Relaxed point defects in Al3STe2 (Cm)

Each is one defect in a periodic cell, named by the atoms that it adds and removes. Nearby atoms may have rearranged, and its site needn't be the most stable one. Unless it was free, the lattice is the bulk crystal's, which may come from another functional.

One interstitial Te atom (Al24S8Te17, charge -1, atomic moments summing to 0.4 μB), loosely relaxed in r2SCAN+rVV10:
49
Lattice="0 11.7285 0 -5.6984 5.8642 8.5445 7.834 5.8642 8.4528" pbc="T T T"
Al -1.005 1.608 1.915
Te 0.047 7.687 2.39
Te 0.094 3.909 2.571
S 0.171 11.496 2.6
Te 4.306 7.847 5.606
Te -2.273 7.802 5.924
Te 1.031 9.779 5.909
Te 1.112 13.633 5.884
S 1.13 5.843 6.008
S -2.346 11.693 6.034
S 4.463 11.718 6.003
Te -2.2 15.585 5.984
Te 4.488 15.65 5.961
Al 3.437 9.913 7.039
Al -3.673 5.827 7.092
Al 3.184 5.948 7.101
Al 0.08 7.595 7.094
Al -3.376 9.913 7.124
Al -0.303 11.717 7.108
Al -3.333 13.475 7.147
Al 3.467 13.49 7.1
Al 0.161 15.786 7.119
Al 6.078 8.793 7.349
S 6.827 6.965 8.253
Al 0.074 7.555 9.639
Al 3.543 9.83 9.619
Al 6.553 11.561 9.579
Al 3.48 13.451 9.64
Al -3.315 9.882 9.709
Al -0.251 11.677 9.658
Al -3.29 13.437 9.707
Al 0.141 15.778 9.663
Al 6.961 15.777 9.655
Al -3.679 17.522 9.688
Al 3.187 17.622 9.689
S 4.517 11.646 10.667
Te 1.105 9.702 10.807
S -2.271 11.652 10.794
Te 4.539 15.606 10.824
S 1.122 17.553 10.774
Te -2.276 7.742 10.903
Te 1.12 13.622 10.878
Te -2.229 15.595 10.874
Te 4.35 7.798 11.196
Te 2.277 11.572 13.819
Te 2.168 15.66 14.209
Te 2.11 19.528 14.468
Al 0.85 17.519 15.571
Al 1.227 21.794 15.622

One interstitial Te atom (Al24S8Te17, charge -3, atomic moments summing to 0.6 μB), loosely relaxed in r2SCAN+rVV10:
49
Lattice="0 11.7285 0 -5.6984 5.8642 8.5445 7.834 5.8642 8.4528" pbc="T T T"
Te -0.066 7.87 2.446
Te 0.012 3.835 2.482
S -0.002 11.697 2.552
Te 0.721 13.761 5.679
S 4.632 11.623 5.871
Te 4.434 15.679 5.876
Te -2.294 7.809 6.046
Te 4.299 7.746 6.091
S -2.378 11.726 6.125
Te -2.462 15.716 6.073
S 0.994 5.846 6.191
Te 1.071 9.875 6.189
Al -3.309 9.951 7.238
Al 6.554 11.573 7.224
Al 4.384 13.45 7.235
Al -3.383 13.492 7.202
Al -0.039 15.744 7.235
Al 3.024 5.748 7.294
Al -3.795 5.949 7.285
Al 0.063 7.674 7.27
Al 6.696 7.738 7.309
Al 3.679 10.008 7.265
Al -0.311 11.92 7.291
Te 2.2 13.222 8.585
Al 5.743 10.067 9.214
Al 5.712 13.029 9.386
Al 2.996 10.833 9.553
Al 6.76 7.517 9.849
Al 0.089 7.628 9.814
Al -3.391 9.915 9.794
Al -3.439 13.492 9.759
Al 6.748 15.936 9.792
Al 3.14 17.445 9.833
Al -3.777 17.653 9.844
Al -0.5 11.922 9.911
Al -0.003 15.697 9.851
S 4.75 11.496 10.823
Te 4.352 7.807 10.887
S 1.045 17.532 10.871
Te -2.284 7.813 11.028
Te 0.976 9.902 10.964
S -2.565 11.722 10.961
Te 4.452 15.47 10.952
Te -2.452 15.672 10.967
Te 0.668 13.726 11.453
Te 2.222 15.542 14.444
Te 2.093 19.568 14.478
S 2.041 11.81 14.634
Al 1.079 21.735 15.746

One interstitial S atom (Al24S9Te16, charge +2), loosely relaxed in r2SCAN+rVV10:
49
Lattice="0 11.7285 0 -5.6984 5.8642 8.5445 7.834 5.8642 8.4528" pbc="T T T"
S 0.045 11.724 2.393
Te 0.014 3.92 2.513
Te 0.023 7.837 2.532
S 1.062 6.03 5.738
Te 1.106 13.519 5.741
Te -2.329 7.832 5.977
Te 1.05 9.763 6.031
Te 4.477 15.566 5.976
Te 4.439 7.774 6.096
S -2.33 11.723 6.123
S 4.466 11.713 6.073
Te -2.297 15.62 6.082
Al 0.239 15.813 6.58
Al 2.988 5.746 6.938
Al 0.036 7.598 7.181
Al -3.327 9.954 7.243
Al 3.428 9.991 7.198
Al 6.507 11.747 7.171
Al -0.29 11.756 7.212
Al 3.375 13.441 7.196
Al -3.628 5.908 7.253
Al -3.344 13.455 7.264
S 1.572 15.915 8.481
Al 6.884 7.631 9.749
Al 6.51 11.748 9.746
Al 6.871 15.822 9.741
Al 0.057 7.606 9.795
Al -3.32 9.954 9.819
Al 3.439 9.986 9.756
Al -0.28 11.761 9.8
Al 3.391 13.439 9.791
Al -3.337 13.455 9.82
Al -3.623 17.636 9.821
Al 2.992 17.481 10.036
Al 0.251 15.807 10.384
Te 4.457 7.775 10.856
Te 1.075 9.771 10.949
S -2.303 11.716 10.928
S 4.488 11.701 10.881
Te -2.276 7.834 11.047
Te -2.269 15.628 10.973
Te 4.495 15.581 10.978
S 1.064 17.751 11.235
Te 1.129 13.527 11.264
Te 2.133 15.643 14.483
Te 2.151 19.566 14.467
S 2.163 11.726 14.616
Al 1.179 13.5 15.721
Al 1.169 21.685 15.727

One interstitial S atom (Al24S9Te16, charge -4), loosely relaxed in r2SCAN+rVV10:
49
Lattice="0 11.7285 0 -5.6984 5.8642 8.5445 7.834 5.8642 8.4528" pbc="T T T"
Te -0.027 7.702 2.415
S -0.006 11.627 2.376
Te 0.143 3.75 2.526
Te 4.259 4.137 5.695
S 0.824 5.819 5.713
S 4.479 11.601 5.79
Te 4.436 7.909 5.89
Te 0.996 9.737 5.99
Te -2.509 15.536 5.983
Te -2.402 7.702 6.12
Te 1.142 13.647 6.14
S -2.386 11.709 6.193
Al 3.479 10.089 7.046
Al -0.077 15.846 7.011
Al 2.834 6.122 7.094
Al 0.115 7.471 7.13
Al -0.298 11.73 7.216
Al 6.18 11.704 7.213
Al -3.787 5.744 7.31
Al -3.365 9.891 7.265
Al -3.47 13.445 7.303
Al 6.414 15.876 7.25
Al 2.996 15.085 7.889
S 4.583 13.586 8.496
Al 0.851 15.749 9.346
Al 3.438 17.283 9.53
Al 0.263 7.371 9.632
Al 6.872 7.546 9.722
Al 3.523 9.914 9.653
Al -3.224 9.807 9.813
Al 6.48 11.526 9.766
Al -0.24 11.601 9.755
Al -3.311 13.453 9.839
Al 6.564 15.758 9.79
Al -3.644 17.39 9.856
Al 3.739 13.456 10.519
S 1.364 17.449 10.767
Te -2.17 7.639 10.947
Te 4.506 7.755 10.854
Te 1.137 9.617 10.876
S -2.266 11.631 10.884
Te 1.129 13.582 10.946
Te -2.2 15.519 10.949
S 4.566 11.418 11.133
Te 4.617 15.651 11.597
Te 2.102 15.629 14.565
S 2.006 11.667 14.673
Te 1.932 19.538 14.663
Al 1.042 13.485 15.719

One interstitial S atom (Al24S9Te16, charge -1, atomic moments summing to 0.4 μB), relaxed in r2SCAN+rVV10:
49
Lattice="0 11.7285 0 -5.6984 5.8642 8.5445 7.834 5.8642 8.4528" pbc="T T T"
Te 0.006 3.917 2.426
S -0.009 11.724 2.374
Te 0.021 7.821 2.501
Te 0.968 13.736 5.78
Te 4.42 7.784 5.872
Te -2.343 7.818 6.001
Te 1.054 9.747 6.027
S 4.504 11.676 5.953
Te 4.425 15.614 5.982
S 1.06 5.86 6.137
S -2.321 11.727 6.101
Te -2.325 15.646 6.059
Al 3.345 13.373 7.038
Al -3.686 5.879 7.248
Al 3.123 5.886 7.204
Al 0.023 7.624 7.227
Al -3.29 9.977 7.249
Al 3.481 9.962 7.204
Al 6.448 11.745 7.171
Al -0.247 11.803 7.236
Al -3.322 13.468 7.242
Al 0.084 15.781 7.217
S 2.276 11.964 8.494
Al 6.752 7.62 9.743
Al 6.457 11.757 9.731
Al 6.809 15.81 9.741
Al 0.039 7.629 9.786
Al -3.292 9.978 9.814
Al 3.484 9.978 9.755
Al -0.252 11.81 9.81
Al -3.314 13.469 9.809
Al 0.09 15.783 9.803
Al -3.679 17.611 9.805
Al 3.139 17.626 9.78
Al 3.358 13.388 9.917
S 1.082 17.592 10.864
Te -2.315 7.818 11.036
Te 1.078 9.759 10.979
S -2.318 11.729 10.957
S 4.532 11.687 10.981
Te 4.449 15.621 10.968
Te -2.313 15.651 10.98
Te 4.47 7.8 11.085
Te 1.016 13.748 11.221
Te 2.126 19.546 14.494
S 2.106 11.725 14.614
Te 2.139 15.625 14.561
Al 1.037 13.481 15.712
Al 1.102 21.675 15.717

Al in place of one Te atom (Al25S8Te15, charge +1, atomic moments summing to 0.6 μB), relaxed in r2SCAN+rVV10:
48
Lattice="0 11.7285 0 -5.6984 5.8642 8.5445 7.834 5.8642 8.4528" pbc="T T T"
Al -0.001 3.883 0.671
S 0.022 11.705 2.471
Te 0.032 7.746 2.615
Te 4.391 7.827 5.937
Te -2.323 7.773 5.972
Te 1.05 9.771 6.047
Te 1.043 13.715 5.972
Te 4.465 15.648 6.034
S 4.385 11.744 6.063
S -2.295 11.766 6.122
Te -2.305 15.644 6.063
S 1.06 5.867 6.157
Al -3.117 9.942 7.226
Al 3.434 9.967 7.223
Al 6.387 11.9 7.156
Al 3.396 13.513 7.229
Al -3.665 5.867 7.282
Al 3.1 5.879 7.254
Al 0.027 7.624 7.265
Al -0.256 11.769 7.256
Al -3.349 13.499 7.264
Al 0.068 15.825 7.274
Al 6.698 7.411 9.729
Al 6.384 11.905 9.721
Al 0.031 7.628 9.841
Al -3.096 9.939 9.797
Al 3.466 9.959 9.796
Al -0.25 11.765 9.83
Al -3.346 13.479 9.837
Al 3.418 13.507 9.803
Al 0.069 15.82 9.842
Al 6.852 15.781 9.812
Al 3.114 17.624 9.827
Al -3.663 17.619 9.854
S 4.444 11.738 10.918
S 1.075 17.595 10.941
Te 1.089 9.779 11.007
S -2.289 11.738 10.954
Te -2.32 15.636 11.033
Te 4.466 15.645 11.014
Te -2.328 7.822 11.133
Te 4.488 7.853 11.075
Te 1.093 13.706 11.098
Te 2.143 19.556 14.434
S 2.149 11.684 14.589
Te 2.134 15.618 14.801
Al 0.993 13.311 15.708
Al 1.149 21.663 15.767

Al in place of one Te atom (Al25S8Te15, charge +3), relaxed in r2SCAN+rVV10:
48
Lattice="0 11.7285 0 -5.6984 5.8642 8.5445 7.834 5.8642 8.4528" pbc="T T T"
Al -0.911 9.948 1.4
S 0.033 11.768 2.339
Te 0.026 3.921 2.478
Te 0.028 7.779 2.472
Te 4.436 7.73 5.887
Te -2.348 7.823 5.91
Te 1.048 9.777 5.856
Te 1.084 13.718 5.88
Te -2.318 15.627 5.933
S 1.056 5.854 6.036
S -2.36 11.728 6.022
S 4.438 11.75 6.003
Al 0.023 7.668 7.129
Al 3.389 9.954 7.101
Al -0.312 11.717 7.11
Al 6.482 11.713 7.128
Al -3.621 5.868 7.191
Al 2.956 6.067 7.222
Al -3.348 9.962 7.174
Al 3.258 13.258 7.211
Al -3.334 13.499 7.16
Al 0.04 15.814 7.166
Al 4.403 15.632 8.159
Al 0.036 7.671 9.716
Al 6.829 7.678 9.699
Al -3.326 9.952 9.748
Al 3.39 9.967 9.7
Al -0.306 11.702 9.689
Al 6.501 11.7 9.695
Al -3.304 13.484 9.732
Al 0.025 15.819 9.744
Al -3.595 17.62 9.764
Al 3.342 13.369 9.861
Al 3.025 17.712 9.868
S -2.31 11.721 10.844
S 4.476 11.687 10.85
Te 4.436 15.632 10.925
S 1.009 17.602 10.871
Te -2.281 7.846 11.007
Te 4.469 7.856 10.959
Te 1.058 9.793 10.958
Te 1.015 13.67 10.984
Te -2.315 15.626 10.978
Te 2.1 15.629 14.406
Te 2.042 19.572 14.418
S 2.106 11.715 14.594
Al 1.104 13.516 15.685
Al 1.324 21.669 15.743

Al in place of one Te atom (Al25S8Te15, charge -1), loosely relaxed in r2SCAN+rVV10:
48
Lattice="0 11.7285 0 -5.6984 5.8642 8.5445 7.834 5.8642 8.4528" pbc="T T T"
Al 0.024 3.873 1.086
S 0.028 11.643 2.488
Te 0.031 7.781 2.634
Te -2.349 7.775 5.91
Te 4.398 7.841 5.883
Te 1.036 13.726 5.923
S 4.388 11.742 6.023
Te 4.464 15.647 6.038
S 1.054 5.87 6.138
Te 1.057 9.784 6.073
S -2.307 11.76 6.083
Te -2.332 15.632 6.098
Al 3.11 5.918 7.216
Al 6.656 7.359 7.241
Al -0.026 7.625 7.229
Al 3.476 9.97 7.212
Al -0.29 11.788 7.233
Al 6.35 11.975 7.248
Al -3.396 13.452 7.247
Al 3.391 13.485 7.194
Al 0.069 15.821 7.248
Al -3.701 5.903 7.263
Al -3.033 9.933 7.316
Al 6.771 7.448 9.769
Al -0.006 7.628 9.801
Al 3.52 9.959 9.786
Al -0.263 11.793 9.797
Al 6.417 11.825 9.78
Al -3.384 13.437 9.831
Al 3.426 13.487 9.759
Al 0.077 15.816 9.809
Al 6.896 15.767 9.774
Al -3.697 17.67 9.847
Al 3.131 17.652 9.783
Al -3.141 9.961 9.852
Te 1.09 9.787 10.924
S 4.4 11.76 10.927
Te -2.329 15.639 10.942
Te 4.481 15.644 10.924
S 1.082 17.598 10.877
S -2.239 11.779 10.969
Te -2.288 7.805 11.145
Te 4.472 7.828 11.065
Te 1.106 13.731 11.075
Te 2.129 19.539 14.366
S 2.143 11.674 14.53
Te 2.133 15.609 15.083
Al 1.187 21.649 15.732

Al in place of one Te atom (Al25S8Te15, charge -3), relaxed in r2SCAN+rVV10:
48
Lattice="0 11.7285 0 -5.6984 5.8642 8.5445 7.834 5.8642 8.4528" pbc="T T T"
Te -0.013 7.865 2.448
S -0.027 11.73 2.427
Te 0.007 3.927 2.547
Al 4.406 3.841 5.4
Te -2.344 15.616 6.037
Te -2.325 7.793 6.142
Te 4.421 7.814 6.075
Te 1.064 9.758 6.078
S 4.462 11.686 6.069
Te 1.078 13.665 6.11
S 1.009 5.886 6.161
S -2.314 11.696 6.213
Al 6.389 15.901 6.941
Al 3.255 5.477 6.998
Al 3.698 13.766 7.048
Al 3.475 9.993 7.234
Al 6.464 11.737 7.166
Al 0.047 15.84 7.23
Al -3.787 5.789 7.279
Al 0.072 7.613 7.325
Al -3.322 9.942 7.333
Al -0.268 11.734 7.303
Al -3.374 13.484 7.262
Al 6.857 15.89 9.528
Al 3.499 13.507 9.629
Al 3.125 17.539 9.591
Al 6.854 7.632 9.742
Al 6.48 11.731 9.735
Al 3.456 9.989 9.78
Al -3.329 13.523 9.817
Al 0.059 15.844 9.795
Al -3.716 17.579 9.822
Al 0.079 7.64 9.893
Al -3.301 9.968 9.908
Al -0.261 11.726 9.87
Te 4.463 7.792 10.92
S 4.476 11.752 10.887
Te 4.511 15.646 10.934
S 1.132 17.572 10.899
S -2.307 11.771 10.973
Te 1.131 13.709 10.985
Te -2.299 15.654 11.049
Te -2.317 7.813 11.141
Te 1.123 9.785 11.101
S 2.114 11.784 14.548
Te 2.169 15.645 14.539
Te 2.108 19.562 14.549
Al 1.128 13.485 15.713

Al in place of one Te atom (Al25S8Te15, charge +2, atomic moments summing to 0.3 μB), relaxed in r2SCAN+rVV10:
48
Lattice="0 11.7285 0 -5.6984 5.8642 8.5445 7.834 5.8642 8.4528" pbc="T T T"
Al 0.02 3.868 0.471
S 0.007 11.762 2.483
Te 0.017 7.728 2.557
Te -2.301 7.755 5.961
Te 4.409 7.824 5.993
Te 1.056 9.761 6.021
Te 1.074 13.715 5.998
Te -2.292 15.64 6.041
Te 4.465 15.65 6.017
S 4.421 11.729 6.129
S -2.261 11.784 6.09
S 1.075 5.866 6.163
Al 6.458 11.806 7.12
Al -3.047 9.948 7.175
Al 3.407 9.957 7.246
Al 3.422 13.535 7.249
Al 3.1 5.848 7.274
Al -3.637 5.853 7.286
Al 0.046 7.624 7.269
Al -0.231 11.76 7.253
Al -3.305 13.504 7.257
Al 0.072 15.829 7.278
Al 6.633 7.424 9.745
Al -3.075 9.949 9.75
Al 0.019 7.636 9.847
Al 3.402 9.949 9.81
Al -0.258 11.748 9.83
Al 6.36 11.862 9.751
Al -3.324 13.488 9.824
Al 3.414 13.533 9.828
Al 0.041 15.823 9.848
Al 6.795 15.837 9.843
Al 3.073 17.591 9.847
Al -3.666 17.612 9.857
S -2.309 11.731 10.945
S 4.435 11.72 10.918
S 1.041 17.597 10.96
Te -2.359 7.837 11.122
Te 4.446 7.846 11.079
Te 1.056 9.778 11.053
Te 1.078 13.698 11.091
Te -2.343 15.639 11.064
Te 4.445 15.653 11.084
Te 2.132 19.581 14.524
S 2.157 11.691 14.618
Te 2.194 15.609 14.665
Al 1.046 13.366 15.68
Al 1.106 21.709 15.799

Al in place of one S atom (Al25S7Te16, charge +1), loosely relaxed in r2SCAN+rVV10:
48
Lattice="0 11.7285 0 -5.6984 5.8642 8.5445 7.834 5.8642 8.4528" pbc="T T T"
Te -0.041 3.96 2.427
Te -0.046 7.771 2.415
S -0.017 11.728 2.413
Al 4.518 11.693 5.037
Te 0.921 9.74 5.942
Te -2.329 7.777 6.029
Te 4.404 7.969 6.009
Te 0.901 13.71 5.952
Te 4.409 15.49 5.986
Te -2.33 15.668 6.017
S 1.065 5.868 6.157
S -2.371 11.735 6.301
Al 3.121 5.859 7.196
Al 3.218 10.259 7.179
Al 3.213 13.195 7.152
Al -3.698 5.855 7.269
Al 0.02 7.622 7.261
Al -3.265 9.874 7.347
Al -0.285 11.72 7.256
Al 0.017 15.846 7.257
Al -3.266 13.593 7.353
Al 6.438 11.719 9.502
Al 6.814 7.629 9.729
Al 3.387 9.973 9.75
Al 3.395 13.488 9.722
Al 6.811 15.834 9.728
Al 0.091 7.654 9.837
Al -0.238 11.726 9.835
Al 0.095 15.82 9.835
Al 3.171 17.594 9.763
Al -3.312 9.941 9.928
Al -3.313 13.529 9.94
Al -3.673 17.591 9.87
S 4.494 11.733 10.763
S 1.129 17.6 10.895
Te 4.461 7.852 10.963
S -2.286 11.733 10.956
Te 4.463 15.605 10.957
Te 1.091 9.783 11.09
Te 1.095 13.682 11.069
Te -2.259 7.744 11.171
Te -2.245 15.73 11.194
Te 2.293 15.547 14.483
Te 2.262 19.594 14.522
S 2.084 11.723 14.629
Al 0.81 17.554 15.37
Al 1.1 13.522 15.713
Al 1.09 21.659 15.711

Al in place of one S atom (Al25S7Te16, charge +3), relaxed in r2SCAN+rVV10:
48
Lattice="0 11.7285 0 -5.6984 5.8642 8.5445 7.834 5.8642 8.4528" pbc="T T T"
S 0.043 11.727 2.364
Te 0.023 3.892 2.572
Te 0.013 7.828 2.574
Al 3.178 11.733 4.761
Te -2.304 7.837 5.942
Te 1.103 9.802 5.947
Te -2.298 15.609 5.941
Te 4.457 15.568 5.938
Te 4.445 7.885 5.961
Te 1.092 13.636 5.969
S 1.074 5.866 6.092
S -2.329 11.729 6.241
Al -3.639 5.861 7.136
Al 3.119 5.859 7.184
Al 0.031 7.609 7.206
Al 3.52 10.085 7.226
Al 3.505 13.403 7.242
Al 0.03 15.859 7.197
Al -3.316 9.911 7.279
Al -0.256 11.71 7.252
Al 6.619 11.71 7.334
Al -3.313 13.549 7.283
Al 6.826 7.641 9.749
Al -3.685 17.592 9.706
Al 0.138 7.646 9.796
Al 3.446 9.97 9.836
Al -0.233 11.718 9.821
Al 3.453 13.495 9.846
Al 0.138 15.821 9.798
Al 6.826 15.814 9.752
Al 3.161 17.588 9.755
Al -3.351 9.972 9.877
Al 6.475 11.723 9.922
Al -3.355 13.487 9.885
S -2.287 11.729 10.92
S 1.125 17.596 10.88
Te -2.282 7.74 11.028
Te 4.472 7.819 10.981
S 4.436 11.729 10.952
Te 1.09 13.686 11.044
Te 4.482 15.643 10.994
Te -2.284 15.717 11.034
Te 1.104 9.769 11.058
Te 2.129 15.647 14.513
Te 2.122 19.513 14.526
S 2.111 11.724 14.589
Al 1.123 13.497 15.719
Al 1.126 21.679 15.716

Al in place of one S atom (Al25S7Te16, charge -1, atomic moments summing to 0.7 μB), loosely relaxed in r2SCAN+rVV10:
48
Lattice="0 11.7285 0 -5.6984 5.8642 8.5445 7.834 5.8642 8.4528" pbc="T T T"
Te -0.009 3.869 2.455
Te -0.009 7.845 2.455
Al 0.167 11.743 3.213
Te 1.045 9.773 5.903
Te 1.037 13.658 5.926
Te -2.365 7.775 6.034
Te 4.457 7.795 5.984
S 4.457 11.728 6.024
Te -2.348 15.643 6.028
Te 4.472 15.638 5.972
S 1.068 5.86 6.057
S -2.353 11.72 6.107
Al 3.432 9.969 7.136
Al 3.435 13.486 7.144
Al 3.091 5.847 7.198
Al 0.044 7.621 7.164
Al -3.339 9.949 7.248
Al -0.306 11.711 7.193
Al 6.479 11.711 7.171
Al 0.052 15.83 7.171
Al -3.346 13.489 7.251
Al -3.672 5.844 7.387
Al 0.093 7.66 9.729
Al 3.42 9.984 9.706
Al 6.506 11.719 9.727
Al 3.432 13.475 9.712
Al 0.093 15.795 9.737
Al -3.337 9.937 9.814
Al -0.301 11.722 9.766
Al -3.336 13.498 9.816
Al 3.101 17.585 9.764
Al 6.8 7.361 9.87
Al 6.809 16.099 9.884
Al -3.712 17.57 9.986
S 4.463 11.722 10.819
S 1.057 17.593 10.839
Te 4.378 7.864 10.949
S -2.319 11.715 10.895
Te -2.203 7.853 10.985
Te 1.085 9.795 10.963
Te 1.092 13.656 10.96
Te -2.197 15.572 11
Te 4.383 15.595 10.967
Te 2.112 15.588 14.524
Te 2.098 19.567 14.533
S 2.137 11.719 14.688
Al 1.11 13.462 15.84
Al 1.112 21.708 15.846

Al in place of one S atom (Al25S7Te16, charge -3), loosely relaxed in r2SCAN+rVV10:
48
Lattice="0 11.7285 0 -5.6984 5.8642 8.5445 7.834 5.8642 8.4528" pbc="T T T"
Te -0.013 3.949 2.435
S -0.007 11.736 2.428
Te -0.025 7.793 2.46
Al 4.359 11.709 5.089
Te 4.415 7.779 6.049
Te -2.328 7.797 6.095
Te 1.054 9.711 6.131
S -2.307 11.73 6.08
Te 1.038 13.725 6.129
Te -2.321 15.647 6.095
Te 4.413 15.659 6.079
S 1.041 5.857 6.217
Al 6.102 11.733 6.906
Al 3.622 10.245 7.044
Al 3.612 13.186 7.038
Al -3.339 10.005 7.243
Al -0.292 11.721 7.228
Al -3.369 13.449 7.235
Al -3.675 5.858 7.326
Al 3.111 5.864 7.278
Al 0.018 7.615 7.33
Al 0.026 15.831 7.331
Al 6.456 11.739 9.503
Al 3.462 9.98 9.616
Al 3.451 13.467 9.605
Al 6.825 7.633 9.732
Al 6.834 15.833 9.737
Al -3.327 10.006 9.785
Al -0.314 11.73 9.792
Al -3.355 13.448 9.778
Al 3.107 17.597 9.826
Al 0.031 7.615 9.894
Al 0.037 15.843 9.899
Al -3.643 17.597 9.905
S 4.479 11.727 10.788
Te 4.473 7.849 10.984
Te 1.104 9.794 10.983
S -2.321 11.734 10.951
Te 1.101 13.663 10.995
Te 4.471 15.604 10.962
S 1.093 17.593 11.004
Te -2.333 7.858 11.139
Te -2.341 15.599 11.124
Te 2.162 15.624 14.521
Te 2.148 19.57 14.492
S 2.145 11.734 14.652
Al 1.107 13.517 15.712
Al 1.118 21.675 15.713

Al in place of one S atom (Al25S7Te16, charge +2, atomic moments summing to 0.4 μB), relaxed in r2SCAN+rVV10:
48
Lattice="0 11.7285 0 -5.6984 5.8642 8.5445 7.834 5.8642 8.4528" pbc="T T T"
S 0.056 11.724 2.378
Te 0.036 3.885 2.566
Te 0.027 7.839 2.57
Al 3.011 11.744 4.704
Te -2.306 7.841 5.968
Te 4.455 7.887 5.991
Te 1.161 9.807 6.024
Te -2.299 15.603 5.963
Te 4.462 15.562 5.971
S 1.077 5.871 6.081
Te 1.129 13.647 6.06
S -2.312 11.727 6.168
Al -3.648 5.858 7.141
Al 3.114 5.858 7.198
Al 0.043 7.603 7.213
Al -3.342 13.502 7.25
Al 0.037 15.878 7.214
Al -3.338 9.954 7.252
Al 3.617 10.149 7.26
Al -0.276 11.711 7.259
Al 6.417 11.719 7.307
Al 3.61 13.308 7.252
Al 6.841 7.634 9.75
Al 6.839 15.818 9.746
Al -3.679 17.583 9.702
Al 0.141 7.642 9.791
Al -3.352 10 9.837
Al -0.251 11.72 9.822
Al -3.356 13.455 9.838
Al 3.476 13.469 9.842
Al 0.137 15.841 9.795
Al 3.153 17.588 9.769
Al 3.473 9.986 9.853
Al 6.483 11.726 9.905
S -2.292 11.729 10.938
S 1.122 17.603 10.906
Te -2.286 7.777 10.974
Te 4.486 7.816 10.991
Te 1.105 9.772 11.045
S 4.463 11.73 11.001
Te 1.093 13.694 11.018
Te 4.491 15.636 10.99
Te -2.287 15.671 10.986
Te 2.093 15.673 14.524
Te 2.085 19.491 14.519
S 2.114 11.727 14.573
Al 1.138 13.495 15.722
Al 1.142 21.681 15.711

Al in place of one S atom (Al25S7Te16, charge -2, atomic moments summing to 0.4 μB), loosely relaxed in r2SCAN+rVV10:
48
Lattice="0 11.7285 0 -5.6984 5.8642 8.5445 7.834 5.8642 8.4528" pbc="T T T"
S -0.009 11.734 2.419
Te 0.005 3.933 2.478
Te -0.01 7.807 2.5
Al 4.465 11.681 5.078
Te 4.403 7.87 6.045
Te 4.419 15.59 6.047
Te -2.352 7.799 6.083
Te 0.997 9.717 6.084
S -2.331 11.728 6.088
Te 1.038 13.702 6.096
Te -2.324 15.637 6.086
S 1.044 5.857 6.181
Al 6.234 11.786 6.985
Al 3.459 10.31 7.098
Al 3.538 13.124 7.121
Al 3.116 5.864 7.227
Al -0.316 11.724 7.226
Al -3.367 13.454 7.245
Al -3.693 5.852 7.305
Al 0.009 7.605 7.301
Al -3.344 9.998 7.257
Al 0.038 15.823 7.3
Al 6.509 11.74 9.578
Al 6.832 7.64 9.736
Al 3.461 10.006 9.668
Al 3.454 13.456 9.676
Al 6.838 15.825 9.737
Al -3.328 9.999 9.809
Al -0.309 11.73 9.795
Al -3.361 13.438 9.791
Al 3.124 17.594 9.781
Al 0.046 7.619 9.864
Al 0.052 15.828 9.868
Al -3.655 17.582 9.881
S 4.508 11.727 10.829
Te 4.464 7.85 10.96
Te 1.102 9.794 10.988
S -2.315 11.73 10.959
Te 1.097 13.658 11.009
Te 4.471 15.613 10.955
S 1.107 17.591 10.954
Te -2.322 7.835 11.103
Te -2.331 15.591 11.081
Te 2.152 15.646 14.524
Te 2.162 19.588 14.475
S 2.116 11.743 14.639
Al 1.1 13.532 15.716
Al 1.112 21.679 15.712

Te in place of one Al atom (Al23S8Te17, charge +1), loosely relaxed in r2SCAN+rVV10:
48
Lattice="0 11.7285 0 -5.6984 5.8642 8.5445 7.834 5.8642 8.4528" pbc="T T T"
Te -0.02 3.952 2.391
S 0.009 11.77 2.385
Te -0.036 7.769 2.474
S 4.747 11.093 5.556
Te 4.465 7.592 5.864
Te 1.08 9.779 5.937
Te -2.273 7.779 5.974
Te -2.288 15.606 6.005
S -2.294 11.719 6.109
Te 1.009 13.811 6.084
Te 4.402 15.797 6.112
S 1.052 5.893 6.164
Al 6.431 11.585 6.939
Al 3.55 9.891 6.975
Al -3.621 5.866 7.25
Al 0.053 7.688 7.242
Al -0.282 11.691 7.231
Al -3.383 13.467 7.195
Al -3.228 9.904 7.253
Al -0.015 15.95 7.343
Al 3.015 5.953 7.359
Te 3.476 13.466 7.473
Al 6.47 11.766 9.544
Al 3.419 9.986 9.586
Al 6.799 7.64 9.695
Al 0.03 7.683 9.822
Al -3.293 9.934 9.817
Al -0.298 11.746 9.794
Al -3.376 13.482 9.76
Al 6.864 15.83 9.772
Al -3.646 17.621 9.823
Al -0.008 15.912 9.912
Al 3.06 17.699 9.91
Al 3.328 13.695 10.145
S 4.427 11.785 10.704
S -2.329 11.739 10.898
Te 4.468 7.946 10.981
Te 1.116 9.837 10.967
Te -2.394 15.613 11.034
S 1.028 17.67 11.001
Te -2.306 7.822 11.111
Te 0.941 13.733 11.138
Te 4.52 15.79 11.102
Te 2.085 19.516 14.401
Te 2.289 15.539 14.489
S 2.167 11.677 14.608
Al 1.123 13.459 15.677
Al 1.214 21.644 15.75
